Relaxed surfaces of Mg2V2O7 (P-1)

Miller indices refer to the conventional cell with roughly a = 4.9 Å, b = 5.4 Å, c = 10.7 Å, alpha = 100.4°, beta = 102.8°, gamma = 98.6°. A slab's termination, or an adsorbate's site, needn't be the most stable one. Unless it was free, the lattice is the bulk crystal's, which may come from another functional.

A (001) slab with OH added as an adsorbate (1 H, 4 Mg, 15 O and 4 V atoms, net moment 1 μB), relaxed in r2SCAN with the first 7 atoms held:
24
Lattice="4.9304 0 0 -0.805 5.3465 0 0 0 23.7236" pbc="T T F"
O 1.15 2.745 5.942
O 2.84 4.998 6.198
Mg 4.694 1.352 6.525
V 2.248 3.581 6.89
O 3.501 2.566 7.479
O 0.907 0.7 7.919
O 1.565 3.866 8.548
V 0.592 5.211 9.227
Mg 3.042 2.834 9.755
O 4.14 4.592 10.029
O 2.353 0.942 10.139
O 4.473 2.071 11.099
O 1.87 3.709 11.248
Mg 3.763 0.162 11.448
V 0.489 3.112 12.069
O -0.447 4.489 12.769
O 3.207 0.402 13.399
O 0.938 2.24 13.379
V 3.581 4.873 14.298
Mg 2.263 1.589 14.669
O 3.011 3.456 14.895
O 0.912 0.14 15.263
O 3.788 0.778 15.772
H 4.002 0.451 16.647

A (001) slab with OH added as an adsorbate (1 H, 4 Mg, 15 O and 4 V atoms, net moment 1 μB), relaxed in r2SCAN with the first 7 atoms held:
24
Lattice="4.9304 0 0 -0.805 5.3465 0 0 0 23.7236" pbc="T T F"
O 1.15 2.745 5.942
O 2.84 4.998 6.198
Mg 4.694 1.352 6.525
V 2.248 3.581 6.89
O 3.501 2.566 7.479
O 0.907 0.7 7.919
O 1.565 3.866 8.548
V 0.593 5.21 9.227
Mg 3.043 2.834 9.755
O 4.141 4.59 10.029
O 2.353 0.942 10.139
O 4.478 2.067 11.096
O 1.871 3.709 11.247
Mg 3.764 0.161 11.445
V 0.493 3.107 12.067
O -0.447 4.482 12.77
O 3.208 0.398 13.398
O 0.945 2.235 13.376
V 3.582 4.862 14.298
Mg 2.266 1.58 14.667
O 3.029 3.435 14.885
O 0.914 0.127 15.252
O 3.768 0.738 15.792
H 3.938 0.364 16.659

A (001) slab (4 Mg, 14 O and 4 V atoms), relaxed in r2SCAN with the first 7 atoms held:
22
Lattice="4.9304 0 0 -0.805 5.3465 0 0 0 23.7236" pbc="T T F"
O 1.15 2.745 5.942
O 2.84 4.998 6.198
Mg 4.694 1.352 6.525
V 2.248 3.581 6.89
O 3.501 2.566 7.479
O 0.907 0.7 7.919
O 1.565 3.866 8.548
V 0.585 5.207 9.231
Mg 3.031 2.819 9.728
O 4.132 4.57 10.013
O 2.323 0.938 10.172
O 4.465 2.021 11.05
O 1.852 3.736 11.208
Mg 3.757 0.141 11.495
V 0.468 3.098 11.99
O -0.511 4.44 12.675
O 0.952 2.256 13.301
O 3.285 0.39 13.739
V 3.733 4.722 14.33
Mg 2.092 1.603 14.695
O 3.143 3.304 15.022
O 0.705 0.213 15.28

A (001) slab (4 Mg, 14 O and 4 V atoms), relaxed in r2SCAN with the first 7 atoms held:
22
Lattice="4.9304 0 0 -0.805 5.3465 0 0 0 23.7236" pbc="T T F"
O 1.15 2.745 5.942
O 2.84 4.998 6.198
Mg 4.694 1.352 6.525
V 2.248 3.581 6.89
O 3.501 2.566 7.479
O 0.907 0.7 7.919
O 1.565 3.866 8.548
V 0.63 5.232 9.231
Mg 3.273 2.837 9.686
O 2.455 0.983 10.059
O -0.69 4.624 10.124
O -0.254 1.928 11.054
O 2.061 3.645 11.163
Mg 3.625 0.197 11.561
V 1.042 2.548 11.968
O 1.945 1.328 12.712
O 0.357 3.51 13.232
O 3.146 5.272 13.646
V 4.248 4.22 14.459
Mg 2.587 1.112 14.577
O 3.442 2.893 15.143
O 0.365 5.187 15.362

A (001) slab with O2H added as an adsorbate (1 H, 4 Mg, 16 O and 4 V atoms, net moment 1 μB), relaxed in r2SCAN with the first 7 atoms held:
25
Lattice="4.9304 0 0 -0.805 5.3465 0 0 0 23.7236" pbc="T T F"
O 1.15 2.745 5.942
O 2.84 4.998 6.198
Mg 4.694 1.352 6.525
V 2.248 3.581 6.89
O 3.501 2.566 7.479
O 0.907 0.7 7.919
O 1.565 3.866 8.548
V 0.584 5.206 9.23
Mg 3.038 2.816 9.73
O 4.13 4.569 10.01
O 2.327 0.936 10.169
O 4.478 2.015 11.056
O 1.861 3.722 11.218
Mg 3.752 0.141 11.486
V 0.484 3.079 12.006
O -0.502 4.429 12.67
O 0.965 2.244 13.324
O 3.288 0.432 13.68
V 3.715 4.753 14.295
Mg 2.133 1.622 14.737
O 3.09 3.377 15.014
O 0.678 0.216 15.288
O 2.559 0.886 16.772
H 1.895 0.19 16.97
O 3.454 0.966 17.743
